Relaxed point defects in HgCdTe2 (P-4m2)

Each is one defect in a periodic cell, named by the atoms that it adds and removes. Nearby atoms may have rearranged, and its site needn't be the most stable one. Unless it was free, the lattice is the bulk crystal's, which may come from another functional.

One interstitial P atom (Cd12Hg12PTe24, charge -3), relaxed in r2SCAN+rVV10:
49
Lattice="-4.6147 -9.2294 -6.5109 4.6147 -9.2294 6.5109 -9.2294 4.6147 6.5109" pbc="T T T"
Cd -7.141 -6.72 -3.11
Te -2.33 -13.58 -1.779
Te -6.787 -9.225 -1.748
Te -2.433 -4.838 -1.705
Te -2.077 -9.15 -1.5
Te -7.209 -4.536 -1.358
Hg -0.109 -13.666 -0.066
Hg -9.043 -9.165 -0.077
Hg -4.448 -9.142 -0.099
Hg -0.141 -4.823 -0.085
Hg -4.519 -13.83 -0.021
Hg -4.705 -4.655 -0.033
Hg -13.656 -4.594 0.007
Hg -9.688 -4.602 0.128
Hg 0.027 -9.273 0.268
P -11.744 -4.538 1.525
Te -0.426 -15.808 1.633
Te -4.53 -11.466 1.564
Te -0.26 -2.626 1.561
Te -4.623 -2.346 1.65
Te -8.974 -7.088 1.724
Te -4.538 -6.922 1.7
Te 0.06 -11.566 1.831
Te 0.161 -6.932 1.781
Te -9.029 -2.098 1.793
Cd -11.594 -6.665 2.932
Cd -11.702 -2.409 2.913
Cd -6.902 -11.483 3.07
Cd -2.335 -11.632 3.327
Cd -2.209 -6.855 3.269
Cd -2.36 -2.454 3.306
Cd 2.369 -11.639 3.433
Cd -6.784 -7.017 3.409
Cd -6.813 -2.223 3.409
Te -6.905 -13.933 4.292
Te -2.155 -9.224 4.824
Te 2.518 -9.229 4.904
Te -6.953 -4.625 4.936
Te -6.897 -9.36 4.952
Te -2.363 -4.664 5.04
Te -6.882 0.085 4.983
Hg -4.464 -9.352 6.412
Hg 0.189 -9.308 6.482
Hg -4.719 -4.657 6.649
Te -0.025 -6.982 8.043
Te -4.778 -7.052 8.066
Te -4.648 -2.253 8.071
Cd -2.402 -7.122 9.514
Cd -6.772 -2.199 9.915

One interstitial P atom (Cd12Hg12PTe24, charge -1), relaxed in r2SCAN+rVV10:
49
Lattice="-4.6147 -9.2294 -6.5109 4.6147 -9.2294 6.5109 -9.2294 4.6147 6.5109" pbc="T T T"
Cd -2.336 -11.521 -3.244
Cd -6.824 -6.88 -3.246
Te -2.502 -13.866 -1.674
Te -2.3 -9.192 -1.661
Te -6.905 -9.215 -1.633
Te -6.966 -4.617 -1.562
Te -2.277 -4.615 -1.646
Hg -4.587 -4.648 -0.05
Hg -4.581 -9.327 -0.025
Hg 0.014 -4.578 0.019
Hg -0.442 -13.548 0.136
Hg -0.041 -9.217 0.056
Hg -9.292 -4.728 0.131
Te 0.013 -16.028 1.574
Te -4.598 -11.599 1.622
Te -9.283 -7.096 1.633
Te -4.623 -6.969 1.607
Te -0.012 -2.241 1.623
Te -0.014 -6.874 1.673
Te -4.57 -2.39 1.688
Te -9.078 -2.456 1.765
Te -0.093 -11.366 1.903
Cd -6.965 -6.798 3.128
Cd -6.928 -11.517 3.204
Cd -11.484 -2.268 3.163
Cd -2.351 -6.835 3.257
Cd -2.265 -2.326 3.306
Cd -2.413 -11.47 3.419
Cd -6.839 -2.325 3.369
Te -6.837 -14.006 4.824
Te 2.401 -9.266 4.877
Te -6.894 -0.024 4.929
Te -2.061 -9.096 4.952
Te -6.923 -4.573 4.977
Te -2.449 -4.602 4.953
P -6.8 -10.642 5.51
Te -7.202 -8.194 5.495
Hg -4.445 -10.147 5.661
Hg -9.084 -13.748 6.469
Hg -0.147 -4.739 6.542
Hg -4.581 -0.185 6.506
Hg 0.238 -9.272 6.683
Hg -4.721 -4.941 6.729
Te -4.572 -7.35 8.048
Te -4.613 -2.464 8.145
Te 0.024 -6.957 8.253
Cd -2.419 -7.027 9.732
Cd -6.78 -6.933 9.697
Cd -6.904 -2.352 9.772

One interstitial P atom (Cd12Hg12PTe24, charge +1), relaxed in r2SCAN+rVV10:
49
Lattice="-4.6147 -9.2294 -6.5109 4.6147 -9.2294 6.5109 -9.2294 4.6147 6.5109" pbc="T T T"
P -5.632 -9.228 -3.953
Cd -7.051 -6.8 -3.241
Te -2.286 -13.862 -1.665
Te -6.815 -9.232 -1.562
Te -2.327 -9.229 -1.647
Te -6.916 -4.591 -1.568
Te -2.334 -4.572 -1.629
Hg -4.56 -13.785 -0.022
Hg -0.064 -9.222 -0.023
Hg -4.603 -4.734 0.023
Hg -4.53 -9.249 0.132
Hg -9.195 -4.599 0.124
Te 0.004 -11.533 1.611
Te -9.128 -6.958 1.642
Te 0.032 -6.907 1.612
Te -4.639 -2.372 1.616
Te 0.046 -16.131 1.688
Te -4.542 -11.569 1.699
Te -4.542 -6.94 1.731
Te -9.201 -2.272 1.671
Te 0.068 -2.297 1.678
Cd -6.868 -11.521 3.269
Cd -2.235 -11.531 3.311
Cd -11.426 -6.921 3.263
Cd -6.861 -6.923 3.321
Cd -2.208 -6.926 3.309
Cd -2.409 -2.449 3.261
Cd -11.476 -2.276 3.311
Cd -6.897 -2.319 3.283
Te 2.256 -9.216 4.824
Te -6.806 -13.841 4.876
Te -6.89 -9.247 4.914
Te -2.231 -9.23 4.916
Te -6.94 -4.607 4.908
Te -2.298 -4.644 4.946
Te -6.932 0.029 4.851
Hg -9.239 -9.182 6.466
Hg -4.552 -9.234 6.493
Hg -4.653 -4.651 6.529
Hg -9.259 -0.033 6.462
Hg -4.706 -0.033 6.528
Hg 0.06 -9.256 6.603
Te -0.03 -6.889 8.109
Te -4.539 -2.33 8.14
Te -4.612 -6.941 8.153
Cd -6.928 -6.916 9.729
Cd -2.308 -6.896 9.744
Cd -6.877 -2.3 9.707
Hg -4.59 -4.576 12.759

One interstitial P atom (Cd12Hg12PTe24, charge +3), relaxed in r2SCAN+rVV10:
49
Lattice="-4.6147 -9.2294 -6.5109 4.6147 -9.2294 6.5109 -9.2294 4.6147 6.5109" pbc="T T T"
P -4.603 -9.233 -3.264
Cd -7.04 -6.803 -3.25
Te -6.816 -9.235 -1.707
Te -2.377 -9.225 -1.682
Te -2.347 -13.915 -1.637
Te -6.929 -4.582 -1.609
Te -2.333 -4.54 -1.585
Hg -9.229 -4.553 0.005
Hg -4.657 -4.616 0.009
Hg -4.613 -9.232 0.233
Te -4.623 -11.6 1.643
Te -9.142 -6.892 1.597
Te -9.198 -2.292 1.642
Te -4.636 -2.313 1.611
Te 0.007 -16.248 1.713
Te -0.06 -11.58 1.692
Te -4.608 -6.872 1.662
Te -0.026 -6.88 1.683
Te 0.033 -2.217 1.696
Cd -6.919 -11.527 3.245
Cd -2.403 -2.428 3.236
Cd -6.904 -2.288 3.244
Cd -2.383 -11.517 3.307
Cd -11.38 -7.031 3.254
Cd -6.894 -7.006 3.281
Cd -2.35 -6.924 3.305
Cd -11.426 -2.167 3.284
Te 2.221 -9.231 4.848
Te -6.983 -4.627 4.805
Te -6.833 0.072 4.789
Te -6.875 -13.816 4.866
Te -6.841 -9.279 4.911
Te -2.295 -9.221 4.88
Te -2.337 -4.633 4.902
Hg -9.151 -0.311 6.238
Hg -9.215 -8.922 6.25
Hg -4.701 -4.712 6.426
Hg -0.032 -9.236 6.54
Hg -0.046 -4.631 6.494
Hg -4.531 -9.214 6.558
Hg -8.966 -4.62 6.728
Hg -4.887 -0.055 6.773
Te -4.633 -6.916 8.147
Te -0.02 -6.919 8.11
Te -4.573 -2.425 8.113
Cd -6.914 -6.907 9.744
Cd -2.316 -6.819 9.699
Cd -6.866 -2.344 9.721
Hg -4.639 -4.615 12.773

One interstitial P atom (Cd12Hg12PTe24, charge -2, atomic moments summing to 0.6 μB), relaxed in r2SCAN+rVV10:
49
Lattice="-4.6147 -9.2294 -6.5109 4.6147 -9.2294 6.5109 -9.2294 4.6147 6.5109" pbc="T T T"
Cd -7.122 -6.749 -3.123
Te -2.342 -13.641 -1.794
Te -2.417 -4.804 -1.762
Te -6.838 -9.241 -1.745
Te -2.24 -9.212 -1.602
Te -7.12 -4.536 -1.413
Hg -0.13 -13.675 -0.062
Hg -4.555 -9.183 -0.056
Hg -0.184 -4.821 -0.072
Hg -4.646 -4.642 -0.051
Hg -4.529 -13.846 -0.037
Hg -9.057 -9.245 -0.028
Hg -13.725 -4.601 0.076
Hg -9.495 -4.593 0.184
P -11.687 -4.586 1.482
Te -0.39 -15.842 1.626
Te -4.553 -11.503 1.589
Te -0.287 -2.616 1.565
Te -4.619 -2.339 1.628
Te 0.024 -11.487 1.724
Te -8.962 -7.091 1.702
Te 0.117 -6.992 1.698
Te -4.522 -6.918 1.658
Te -9.037 -2.113 1.753
Cd -11.602 -6.766 2.881
Cd -11.686 -2.413 2.908
Cd -6.87 -11.423 3.179
Cd -2.311 -11.597 3.303
Cd -2.211 -6.886 3.254
Cd -2.39 -2.46 3.32
Cd 2.299 -11.59 3.376
Cd -6.755 -7.008 3.368
Cd -6.808 -2.197 3.367
Te -6.843 -13.864 4.505
Te -2.173 -9.22 4.842
Te 2.476 -9.227 4.923
Te -6.893 -4.612 4.88
Te -6.88 -9.281 5.003
Te -2.358 -4.687 5.015
Te -6.897 0.04 5.038
Hg 0.147 -9.262 6.513
Hg -4.447 -9.245 6.479
Hg -9.208 -4.635 6.536
Hg -4.691 -4.656 6.636
Te -0.058 -6.948 8.098
Te -4.601 -2.297 8.147
Te -4.704 -6.986 8.167
Cd -2.364 -7.08 9.698
Cd -6.835 -2.249 9.867

One interstitial P atom (Cd12Hg12PTe24, atomic moments summing to 0.5 μB), relaxed in r2SCAN+rVV10:
49
Lattice="-4.6147 -9.2294 -6.5109 4.6147 -9.2294 6.5109 -9.2294 4.6147 6.5109" pbc="T T T"
P -5.089 -9.343 -4.621
Cd -6.941 -6.831 -3.112
Te -6.934 -9.206 -1.564
Te -2.257 -9.197 -1.576
Te -2.266 -13.942 -1.523
Te -7.022 -4.543 -1.491
Te -2.327 -4.49 -1.522
Hg -4.625 -13.848 0.044
Hg -4.591 -9.219 -0.007
Hg -9.184 -9.243 0.085
Hg -9.382 -4.589 0.117
Hg -4.677 -4.627 0.066
Hg -0.003 -9.222 0.151
Te -0.062 -6.81 1.546
Te -0.062 -11.628 1.555
Te -4.573 -11.521 1.632
Te -9.219 -6.919 1.694
Te -4.591 -6.931 1.671
Te -9.204 -2.266 1.694
Te -4.564 -2.291 1.664
Te 0.098 -15.904 1.961
Te 0.101 -2.694 2.032
Cd -6.879 -11.504 3.219
Cd -2.284 -11.551 3.29
Cd -6.893 -6.875 3.279
Cd -2.278 -6.905 3.284
Cd -6.87 -2.316 3.278
Cd -2.366 -2.349 3.406
Cd -11.358 -6.971 3.49
Cd -11.382 -2.203 3.451
Te 2.09 -9.224 4.508
Te -6.913 -13.845 4.792
Te -6.857 -9.221 4.855
Te -2.248 -9.228 4.882
Te -6.96 -4.598 4.928
Te -6.831 0.015 4.87
Te -2.351 -4.667 4.992
Hg -9.157 0.125 6.388
Hg -9.133 -9.364 6.466
Hg -4.548 -9.245 6.484
Hg 0.111 -9.248 6.499
Hg -4.682 -4.665 6.569
Te 0.094 -6.951 8.146
Te -4.59 -6.978 8.169
Te -4.609 -2.333 8.176
Cd -6.982 -7.039 9.619
Cd -6.994 -2.169 9.632
Cd -2.231 -6.947 9.714
Hg -4.808 -4.65 12.51

One interstitial P atom (Cd12Hg12PTe24, charge +2, atomic moments summing to 0.5 μB), relaxed in r2SCAN+rVV10:
49
Lattice="-4.6147 -9.2294 -6.5109 4.6147 -9.2294 6.5109 -9.2294 4.6147 6.5109" pbc="T T T"
P -5.038 -9.234 -3.539
Cd -7.028 -6.765 -3.235
Te -2.294 -13.87 -1.651
Te -6.859 -9.236 -1.662
Te -2.334 -9.215 -1.68
Te -6.9 -4.565 -1.566
Te -2.318 -4.572 -1.62
Hg -4.573 -13.833 -0.002
Hg -0.082 -9.226 -0.015
Hg -9.209 -4.567 0.048
Hg -4.588 -4.647 0.033
Hg -4.535 -9.228 0.129
Te -0.017 -16.133 1.627
Te -9.143 -6.902 1.639
Te -4.63 -2.314 1.619
Te 0 -2.321 1.63
Te -4.578 -11.565 1.65
Te 0.009 -11.502 1.679
Te -4.584 -6.907 1.679
Te 0.041 -6.943 1.674
Te -9.204 -2.287 1.665
Cd -11.455 -6.954 3.244
Cd -6.87 -11.505 3.26
Cd -2.3 -11.535 3.287
Cd -6.865 -6.944 3.313
Cd -2.276 -6.907 3.274
Cd -2.41 -2.472 3.263
Cd -6.896 -2.357 3.267
Cd -11.501 -2.234 3.258
Te -6.889 0.033 4.798
Te -6.836 -13.819 4.865
Te -6.859 -9.251 4.916
Te -2.287 -9.219 4.867
Te 2.255 -9.23 4.87
Te -2.294 -4.659 4.942
Te -6.974 -4.626 4.897
Hg -9.207 -8.976 6.383
Hg -9.198 -0.263 6.351
Hg -4.538 -9.235 6.533
Hg -0.032 -9.244 6.525
Hg -4.672 -4.706 6.462
Hg -4.969 -0.042 6.79
Te 0 -6.924 8.112
Te -4.539 -2.404 8.137
Te -4.596 -6.936 8.156
Cd -2.285 -6.851 9.726
Cd -6.88 -6.904 9.757
Cd -6.838 -2.331 9.754
Hg -4.596 -4.611 12.792
